Relaxed structures from a DFT study of cyclo[CCCH(O)CHCH] adsorbed on Ru(10-15)

They can include metastable forms and reference structures, such as a clean host or a free molecule. Learned potentials proposed many of the starting structures, and made any amorphous part.

A slab (C5H3ORu80), relaxed in rev-vdW-DF2 with the first 40 atoms held:
89
Lattice="12.5651 0 0 -1.1695 10.7792 0 0 0 25" pbc="T T F"
Ru 6.883 0.747 6
Ru 6.591 3.442 6
Ru 6.299 6.136 6
Ru 6.006 8.831 6
Ru 0.308 0.034 6.134
Ru 0.016 2.728 6.134
Ru -0.276 5.423 6.134
Ru -0.569 8.118 6.134
Ru 4.544 1.856 6.803
Ru 4.252 4.551 6.803
Ru 3.96 7.246 6.803
Ru 3.667 9.941 6.803
Ru 10.535 1.143 6.937
Ru 10.242 3.838 6.937
Ru 9.95 6.533 6.937
Ru 9.657 9.227 6.937
Ru 2.498 0.271 7.607
Ru 2.205 2.966 7.607
Ru 1.913 5.661 7.607
Ru 1.621 8.355 7.607
Ru 8.196 2.252 7.741
Ru 7.903 4.947 7.741
Ru 7.611 7.642 7.741
Ru 7.318 10.337 7.741
Ru 0.159 1.381 8.411
Ru -0.134 4.075 8.411
Ru -0.426 6.77 8.411
Ru -0.718 9.465 8.411
Ru 6.149 0.667 8.544
Ru 5.857 3.362 8.544
Ru 5.564 6.057 8.544
Ru 5.272 8.752 8.544
Ru 10.385 2.49 9.214
Ru 10.092 5.185 9.214
Ru 9.8 7.88 9.214
Ru 9.508 10.574 9.214
Ru 3.81 1.777 9.348
Ru 3.518 4.471 9.348
Ru 3.225 7.166 9.348
Ru 2.933 9.861 9.348
Ru 8.337 0.887 10.012
Ru 8.029 3.597 9.997
Ru 7.771 6.291 10.023
Ru 7.486 8.996 10.035
Ru 1.765 0.184 10.112
Ru 1.471 2.885 10.114
Ru 1.188 5.583 10.111
Ru 0.884 8.281 10.118
Ru 6.003 2.02 10.802
Ru 5.709 4.715 10.808
Ru 5.414 7.408 10.802
Ru 5.106 10.087 10.768
Ru 11.99 1.322 10.932
Ru 11.686 4.012 10.933
Ru 11.378 6.679 10.952
Ru 11.095 9.387 10.956
Ru 3.927 0.422 11.636
Ru 3.624 3.137 11.632
Ru 3.348 5.818 11.634
Ru 3.055 8.515 11.642
Ru 9.656 2.377 11.695
Ru 9.045 7.773 11.742
Ru 9.334 5.097 11.765
Ru 8.723 10.475 11.847
Ru 1.595 1.504 12.333
Ru 1.31 4.248 12.334
Ru 1.001 6.929 12.323
Ru 0.697 9.623 12.342
Ru 7.527 0.864 12.529
Ru 6.947 6.247 12.482
Ru 6.655 8.899 12.475
Ru 7.208 3.533 12.596
Ru 11.995 2.665 13.119
Ru 11.625 5.382 13.127
Ru 11.333 8.015 13.094
Ru 11.004 10.777 13.098
Ru 5.242 1.948 13.232
Ru 4.998 4.649 13.241
Ru 4.716 7.339 13.237
Ru 4.434 10.038 13.221
C 9.159 3.437 13.473
C 8.821 2.018 13.627
O 10.322 0.122 13.982
C 10.352 3.707 14.333
C 9.792 1.333 14.595
C 10.83 2.424 14.861
H 10.418 4.629 14.948
H 9.291 1 15.523
H 11.415 2.39 15.786

A slab (C5H3ORu80), relaxed in rev-vdW-DF2 with the first 40 atoms held:
89
Lattice="12.5651 0 0 -1.1695 10.7792 0 0 0 25" pbc="T T F"
Ru 6.883 0.747 6
Ru 6.591 3.442 6
Ru 6.299 6.136 6
Ru 6.006 8.831 6
Ru 0.308 0.034 6.134
Ru 0.016 2.728 6.134
Ru -0.276 5.423 6.134
Ru -0.569 8.118 6.134
Ru 4.544 1.856 6.803
Ru 4.252 4.551 6.803
Ru 3.96 7.246 6.803
Ru 3.667 9.941 6.803
Ru 10.535 1.143 6.937
Ru 10.242 3.838 6.937
Ru 9.95 6.533 6.937
Ru 9.657 9.227 6.937
Ru 2.498 0.271 7.607
Ru 2.205 2.966 7.607
Ru 1.913 5.661 7.607
Ru 1.621 8.355 7.607
Ru 8.196 2.252 7.741
Ru 7.903 4.947 7.741
Ru 7.611 7.642 7.741
Ru 7.318 10.337 7.741
Ru 0.159 1.381 8.411
Ru -0.134 4.075 8.411
Ru -0.426 6.77 8.411
Ru -0.718 9.465 8.411
Ru 6.149 0.667 8.544
Ru 5.857 3.362 8.544
Ru 5.564 6.057 8.544
Ru 5.272 8.752 8.544
Ru 10.385 2.49 9.214
Ru 10.092 5.185 9.214
Ru 9.8 7.88 9.214
Ru 9.508 10.574 9.214
Ru 3.81 1.777 9.348
Ru 3.518 4.471 9.348
Ru 3.225 7.166 9.348
Ru 2.933 9.861 9.348
Ru 8.357 0.911 10.03
Ru 8.054 3.583 10.026
Ru 7.743 6.288 10.008
Ru 7.464 8.991 10.011
Ru 1.77 0.192 10.114
Ru 1.472 2.882 10.109
Ru 1.183 5.579 10.115
Ru 0.892 8.271 10.114
Ru 5.978 1.995 10.768
Ru 5.707 4.722 10.799
Ru 5.4 7.417 10.784
Ru 5.124 10.102 10.803
Ru 11.976 1.299 10.949
Ru 11.7 4.017 10.938
Ru 11.381 6.705 10.928
Ru 11.094 9.384 10.943
Ru 3.931 0.427 11.645
Ru 3.638 3.122 11.64
Ru 3.347 5.834 11.637
Ru 3.053 8.51 11.641
Ru 9.055 7.816 11.699
Ru 8.753 10.47 11.729
Ru 9.623 2.368 11.824
Ru 9.322 5.078 11.768
Ru 1.585 1.531 12.337
Ru 1.313 4.211 12.332
Ru 0.997 6.922 12.336
Ru 0.697 9.618 12.324
Ru 7.533 0.809 12.474
Ru 7.223 3.525 12.526
Ru 6.667 8.926 12.472
Ru 7.006 6.264 12.563
Ru 11.942 2.684 13.08
Ru 11.642 5.362 13.133
Ru 11.322 8.062 13.109
Ru 11.04 10.714 13.09
Ru 5.3 1.943 13.227
Ru 4.979 4.645 13.234
Ru 4.738 7.326 13.229
Ru 4.432 10.022 13.234
C 8.7 5.808 13.715
C 8.557 4.393 13.755
O 10.141 2.584 13.995
C 9.947 6.153 14.456
C 9.593 3.749 14.647
C 10.563 4.912 14.91
H 10.068 7.104 15.001
H 9.144 3.392 15.595
H 11.202 4.888 15.798

A slab (C5H3ORu80), relaxed in rev-vdW-DF2 with the first 40 atoms held:
89
Lattice="12.5651 0 0 -1.1695 10.7792 0 0 0 25" pbc="T T F"
Ru 6.883 0.747 6
Ru 6.591 3.442 6
Ru 6.299 6.136 6
Ru 6.006 8.831 6
Ru 0.308 0.034 6.134
Ru 0.016 2.728 6.134
Ru -0.276 5.423 6.134
Ru -0.569 8.118 6.134
Ru 4.544 1.856 6.803
Ru 4.252 4.551 6.803
Ru 3.96 7.246 6.803
Ru 3.667 9.941 6.803
Ru 10.535 1.143 6.937
Ru 10.242 3.838 6.937
Ru 9.95 6.533 6.937
Ru 9.657 9.227 6.937
Ru 2.498 0.271 7.607
Ru 2.205 2.966 7.607
Ru 1.913 5.661 7.607
Ru 1.621 8.355 7.607
Ru 8.196 2.252 7.741
Ru 7.903 4.947 7.741
Ru 7.611 7.642 7.741
Ru 7.318 10.337 7.741
Ru 0.159 1.381 8.411
Ru -0.134 4.075 8.411
Ru -0.426 6.77 8.411
Ru -0.718 9.465 8.411
Ru 6.149 0.667 8.544
Ru 5.857 3.362 8.544
Ru 5.564 6.057 8.544
Ru 5.272 8.752 8.544
Ru 10.385 2.49 9.214
Ru 10.092 5.185 9.214
Ru 9.8 7.88 9.214
Ru 9.508 10.574 9.214
Ru 3.81 1.777 9.348
Ru 3.518 4.471 9.348
Ru 3.225 7.166 9.348
Ru 2.933 9.861 9.348
Ru 8.338 0.897 10.006
Ru 8.041 3.596 10.019
Ru 7.744 6.287 10.009
Ru 7.464 8.989 10.012
Ru 1.772 0.195 10.119
Ru 1.473 2.883 10.114
Ru 1.185 5.578 10.121
Ru 0.892 8.273 10.111
Ru 5.982 2.002 10.779
Ru 5.717 4.715 10.805
Ru 5.398 7.415 10.783
Ru 5.127 10.101 10.801
Ru 11.381 6.705 10.932
Ru 11.095 9.386 10.938
Ru 11.979 1.314 10.96
Ru 11.695 4.005 10.957
Ru 3.934 0.432 11.648
Ru 3.644 3.119 11.647
Ru 3.349 5.829 11.647
Ru 3.055 8.509 11.65
Ru 9.651 2.38 11.691
Ru 9.059 7.819 11.693
Ru 8.751 10.485 11.728
Ru 9.341 5.064 11.768
Ru 1.58 1.53 12.34
Ru 1.291 4.215 12.338
Ru 0.999 6.923 12.338
Ru 0.701 9.621 12.322
Ru 7.554 0.816 12.466
Ru 6.673 8.923 12.472
Ru 7.282 3.511 12.566
Ru 7.015 6.246 12.566
Ru 11.867 2.691 13.134
Ru 11.663 5.389 13.138
Ru 11.306 8.076 13.11
Ru 11.028 10.699 13.096
Ru 5.323 1.946 13.232
Ru 5.005 4.639 13.235
Ru 4.751 7.321 13.232
Ru 4.444 10.026 13.233
C 8.7 5.772 13.696
C 8.724 4.335 13.767
C 9.886 6.297 14.426
O 10.554 2.758 14.548
C 9.767 3.9 14.82
H 9.917 7.312 14.862
C 10.599 5.178 14.986
H 9.211 3.68 15.758
H 11.264 5.277 15.849

A slab (C5H3ORu80), relaxed in rev-vdW-DF2 with the first 40 atoms held:
89
Lattice="12.5651 0 0 -1.1695 10.7792 0 0 0 25" pbc="T T F"
Ru 6.883 0.747 6
Ru 6.591 3.442 6
Ru 6.299 6.136 6
Ru 6.006 8.831 6
Ru 0.308 0.034 6.134
Ru 0.016 2.728 6.134
Ru -0.276 5.423 6.134
Ru -0.569 8.118 6.134
Ru 4.544 1.856 6.803
Ru 4.252 4.551 6.803
Ru 3.96 7.246 6.803
Ru 3.667 9.941 6.803
Ru 10.535 1.143 6.937
Ru 10.242 3.838 6.937
Ru 9.95 6.533 6.937
Ru 9.657 9.227 6.937
Ru 2.498 0.271 7.607
Ru 2.205 2.966 7.607
Ru 1.913 5.661 7.607
Ru 1.621 8.355 7.607
Ru 8.196 2.252 7.741
Ru 7.903 4.947 7.741
Ru 7.611 7.642 7.741
Ru 7.318 10.337 7.741
Ru 0.159 1.381 8.411
Ru -0.134 4.075 8.411
Ru -0.426 6.77 8.411
Ru -0.718 9.465 8.411
Ru 6.149 0.667 8.544
Ru 5.857 3.362 8.544
Ru 5.564 6.057 8.544
Ru 5.272 8.752 8.544
Ru 10.385 2.49 9.214
Ru 10.092 5.185 9.214
Ru 9.8 7.88 9.214
Ru 9.508 10.574 9.214
Ru 3.81 1.777 9.348
Ru 3.518 4.471 9.348
Ru 3.225 7.166 9.348
Ru 2.933 9.861 9.348
Ru 8.334 0.907 10.002
Ru 8.052 3.604 10.016
Ru 7.759 6.299 10.01
Ru 7.483 9.009 10.028
Ru 1.77 0.186 10.102
Ru 1.478 2.891 10.104
Ru 1.181 5.577 10.114
Ru 0.894 8.274 10.111
Ru 6 2.013 10.794
Ru 5.692 4.722 10.765
Ru 5.419 7.399 10.796
Ru 5.114 10.083 10.788
Ru 11.996 1.305 10.939
Ru 11.384 6.688 10.934
Ru 11.087 9.391 10.949
Ru 11.678 3.979 10.968
Ru 3.923 0.409 11.634
Ru 3.64 3.133 11.633
Ru 3.354 5.816 11.643
Ru 3.059 8.503 11.639
Ru 9.346 5.136 11.733
Ru 9.039 7.813 11.743
Ru 9.665 2.464 11.805
Ru 8.761 10.509 11.812
Ru 1.645 1.545 12.292
Ru 1.287 4.218 12.334
Ru 0.999 6.92 12.316
Ru 0.704 9.611 12.324
Ru 7.275 3.486 12.517
Ru 6.972 6.191 12.465
Ru 6.661 8.873 12.476
Ru 7.46 0.777 12.584
Ru 12.002 2.624 13.136
Ru 11.614 5.377 13.091
Ru 11.314 8.025 13.084
Ru 11.122 10.755 13.104
Ru 5.239 1.931 13.235
Ru 5.032 4.625 13.216
Ru 4.734 7.314 13.233
Ru 4.408 10.004 13.234
C 9.33 1.122 13.469
C 8.501 2.34 13.725
O 11.487 1.095 14.612
C 10.077 0.864 14.799
C 8.687 2.717 15.14
H 8.762 10.604 15.142
H 8.178 3.573 15.583
C 9.539 1.885 15.76
H 9.862 1.931 16.8

A slab (C5H3ORu80), relaxed in rev-vdW-DF2 with the first 40 atoms held:
89
Lattice="12.5651 0 0 -1.1695 10.7792 0 0 0 25" pbc="T T F"
Ru 6.883 0.747 6
Ru 6.591 3.442 6
Ru 6.299 6.136 6
Ru 6.006 8.831 6
Ru 0.308 0.034 6.134
Ru 0.016 2.728 6.134
Ru -0.276 5.423 6.134
Ru -0.569 8.118 6.134
Ru 4.544 1.856 6.803
Ru 4.252 4.551 6.803
Ru 3.96 7.246 6.803
Ru 3.667 9.941 6.803
Ru 10.535 1.143 6.937
Ru 10.242 3.838 6.937
Ru 9.95 6.533 6.937
Ru 9.657 9.227 6.937
Ru 2.498 0.271 7.607
Ru 2.205 2.966 7.607
Ru 1.913 5.661 7.607
Ru 1.621 8.355 7.607
Ru 8.196 2.252 7.741
Ru 7.903 4.947 7.741
Ru 7.611 7.642 7.741
Ru 7.318 10.337 7.741
Ru 0.159 1.381 8.411
Ru -0.134 4.075 8.411
Ru -0.426 6.77 8.411
Ru -0.718 9.465 8.411
Ru 6.149 0.667 8.544
Ru 5.857 3.362 8.544
Ru 5.564 6.057 8.544
Ru 5.272 8.752 8.544
Ru 10.385 2.49 9.214
Ru 10.092 5.185 9.214
Ru 9.8 7.88 9.214
Ru 9.508 10.574 9.214
Ru 3.81 1.777 9.348
Ru 3.518 4.471 9.348
Ru 3.225 7.166 9.348
Ru 2.933 9.861 9.348
Ru 8.331 0.908 10.009
Ru 8.041 3.609 10.004
Ru 7.764 6.297 10.008
Ru 7.469 8.992 10.026
Ru 1.765 0.192 10.127
Ru 1.472 2.885 10.123
Ru 1.184 5.581 10.108
Ru 0.894 8.272 10.107
Ru 5.989 2.031 10.791
Ru 5.715 4.716 10.803
Ru 5.412 7.402 10.802
Ru 5.125 10.096 10.811
Ru 11.385 6.679 10.936
Ru 11.109 9.376 10.943
Ru 11.976 1.293 10.952
Ru 11.687 3.975 10.952
Ru 3.924 0.425 11.643
Ru 3.618 3.113 11.65
Ru 3.058 8.511 11.64
Ru 9.633 2.432 11.71
Ru 9.329 5.111 11.74
Ru 3.344 5.828 11.652
Ru 9.058 7.789 11.721
Ru 8.738 10.482 11.747
Ru 1.325 4.253 12.326
Ru 0.987 6.92 12.323
Ru 0.747 9.589 12.333
Ru 1.573 1.544 12.358
Ru 7.226 3.547 12.483
Ru 6.966 6.194 12.468
Ru 6.714 8.927 12.505
Ru 7.516 0.855 12.569
Ru 11.832 2.63 13.114
Ru 11.613 5.352 13.09
Ru 11.332 8.012 13.091
Ru 11.024 10.703 13.085
Ru 5.238 1.973 13.231
Ru 4.995 4.647 13.226
Ru 4.708 7.317 13.238
Ru 4.38 10.014 13.247
C 10.098 1.629 13.71
C 10.283 0.181 13.774
C 8.77 1.913 14.269
O 7.513 9.095 14.331
H 8.454 2.91 14.603
C 8.143 0.687 14.67
C 8.025 10.341 14.701
H 7.339 0.672 15.414
H 8.425 10.237 15.735
